Relaxed surfaces of SbNa3S4 (P-421c)

Miller indices refer to the conventional cell with roughly a = 7.1 Å, c = 7.4 Å. A slab's termination, or an adsorbate's site, needn't be the most stable one. Unless it was free, the lattice is the bulk crystal's, which may come from another functional.

A (101) slab (12 Na, 16 S and 4 Sb atoms), relaxed in r2SCAN with the first 8 atoms held:
32
Lattice="7.1284 0 0 0 10.2363 0 0 0 25.0517" pbc="T T F"
S 5.066 0.261 11.763
S 1.214 5.179 11.97
Na 0 2.378 12.126
Na 3.564 2.79 12.526
Na 0 7.908 12.526
Na 3.564 8.321 12.926
S 4.778 5.52 13.082
S 1.502 0.201 13.289
S 4.525 0.104 7.934
Na 3.61 7.621 8.013
Na 3.553 2.94 8.077
S 1.873 5.276 8.213
Na 6.993 10 9.555
S 5.762 3.509 9.761
Sb 0.157 5.287 9.847
S 5.941 7.216 9.753
Sb 3.497 0.115 10.037
S 1.995 1.897 10.067
S 2.261 8.384 10.32
Na 3.653 5.616 10.535
Na 0.089 5.082 14.516
S 5.826 2.315 14.732
Sb 7.061 0.347 15.015
S 5.56 8.801 14.985
Sb 3.721 5.411 15.205
S 2.377 3.483 15.299
S 2.198 7.189 15.291
Na 3.429 0.698 15.497
S 5.437 5.422 16.839
Na 0.046 3.077 17.038
Na 7.117 7.759 16.975
S 0.961 0.359 17.118

A (101) slab (12 Na, 16 S and 4 Sb atoms), relaxed in r2SCAN with the first 9 atoms held:
32
Lattice="7.1284 0 0 0 10.2363 0 0 0 24.6517" pbc="T T F"
Na 3.564 5.684 10.368
S 5.066 0.261 11.763
S 1.214 5.179 11.97
Na 0 2.378 12.126
Na 3.564 2.79 12.526
Na 0 7.908 12.526
Na 3.564 8.321 12.926
S 4.778 5.52 13.082
S 1.502 0.201 13.289
Na 4.439 7.965 7.671
S 4.987 0.474 7.812
Na 0.063 2.415 8.032
S 1.508 4.997 7.979
Na 3.578 3.092 8.051
S 2.549 8.386 9.619
S 6.056 7.318 9.747
S 5.589 3.638 9.802
Sb 3.749 0.15 9.853
S 2.064 1.809 9.878
Sb 0.136 5.316 9.914
Na 0.2 9.841 10.067
S 5.747 2.27 14.585
S 5.518 8.824 14.845
S 2.28 3.414 14.938
Sb 7.026 0.367 15.046
Na 6.979 4.793 14.991
S 1.846 7.083 14.954
Sb 3.499 5.411 15.098
Na 3.393 0.849 15.658
S 4.97 5.536 16.873
Na 6.946 7.717 16.933
S 0.958 0.184 17.072

A (110) slab (18 Na, 24 S and 6 Sb atoms), relaxed in r2SCAN:
48
Lattice="7.3463 0 0 0 10.0811 0 0 0 29.9417" pbc="T T F"
S 4.649 0.036 7.95
Na 3.554 7.402 7.933
Na 3.859 2.757 7.976
S 1.967 5.01 8.032
S 6 6.753 9.401
Na 7.055 0.222 9.625
Sb 0.214 5.018 9.626
S 6.222 3.077 9.725
S 1.894 8.469 9.884
Sb 3.526 0.041 10.006
S 2.539 2.133 10.345
Na 3.856 4.878 10.401
S 1.239 5.263 11.747
S 5.011 9.762 11.788
Na 6.781 7.546 12.183
Na 0.589 2.523 12.415
Na 2.991 7.601 12.451
Na 4.258 2.333 12.624
S 5 5.149 12.992
S 1.342 9.912 13.131
S 5.995 1.871 14.842
S 2.321 3.079 14.798
Na 7.318 5.014 14.833
Sb 3.657 4.993 14.924
Sb 7.33 10.034 15.018
S 2.322 6.912 15.1
S 5.994 8.119 15.143
Na 3.645 10.055 15.109
S 5.016 4.871 16.811
S 1.327 0.109 16.95
Na 0.585 7.373 17.317
Na 6.664 2.56 17.491
Na 4.262 7.564 17.527
Na 3.108 2.506 17.758
S 4.912 0.222 18.195
S 1.337 4.721 18.154
Na 0.183 9.918 19.541
S 6.212 7.174 19.597
Sb 7.199 5.082 19.935
S 5.567 3.429 20.057
S 2.549 8.118 20.216
Na 3.381 5.263 20.317
Sb 3.888 10.059 20.316
S 2.327 1.712 20.54
S 5.64 10.051 21.91
Na 7.228 2.361 22.009
S 0.976 5.077 21.992
Na 0.186 7.797 21.966

A (100) slab (12 Na, 16 S and 4 Sb atoms), relaxed in r2SCAN:
32
Lattice="7.1284 0 0 0 7.3463 0 0 0 28.516" pbc="T T F"
S 4.731 2.172 7.506
S 2.001 5.069 7.664
Na 7.052 3.248 8.834
Sb 3.516 3.683 8.78
Na 3.548 0.03 9.046
Na 0.037 6.71 9.082
S 5.05 5.062 9.958
S 2.268 2.42 10.349
S 5.933 1.326 10.989
S 1.546 6.071 11.317
Na 3.653 4.306 12.399
Sb 0.005 0.024 12.525
Na 3.54 0.646 12.474
Na 0.146 3.681 12.475
S 5.652 6.003 13.706
S 1.219 1.334 14.037
S 4.783 2.339 14.479
S 2.088 5.016 14.81
Na 7.104 3.027 16.042
Sb 3.57 3.649 15.991
Na 3.71 7.339 16.041
Na 0.089 6.714 16.118
S 5.11 4.949 17.199
S 2.369 2.347 17.528
S 5.832 1.253 18.167
S 1.486 5.958 18.558
Na 3.601 4.309 19.434
Na 7.112 3.643 19.47
Na 3.487 0.425 19.682
Sb 7.081 7.337 19.736
S 5.565 5.951 20.852
S 1.167 1.502 21.01

A (001) slab (12 Na, 16 S and 4 Sb atoms), relaxed in r2SCAN:
32
Lattice="7.1284 0 0 0 7.1284 0 0 0 28.4929" pbc="T T F"
S 5.823 1.541 7.361
S 1.306 5.587 7.361
Na 3.564 0 8.177
Sb 0 0 8.529
Na 3.564 3.564 9.019
Na 0 3.564 9.113
S 1.512 1.252 9.87
S 5.616 5.877 9.87
S 5.07 2.355 11.118
S 2.058 4.774 11.118
Na 3.564 0 11.775
Na 0 0 12.306
Sb 3.564 3.564 12.458
Na 0 3.564 12.982
S 2.337 2.047 13.746
S 4.792 5.081 13.746
S 5.901 1.517 14.747
S 1.228 5.611 14.747
Na 3.564 0 15.51
Sb 0 0 16.035
Na 3.564 3.564 16.187
Na 0 3.564 16.718
S 1.506 1.21 17.375
S 5.622 5.919 17.375
S 5.077 2.312 18.623
S 2.052 4.816 18.623
Na 3.564 0 19.38
Na 0 0 19.474
Sb 3.564 3.564 19.964
Na 0 3.564 20.315
S 2.259 2.023 21.132
S 4.87 5.105 21.132
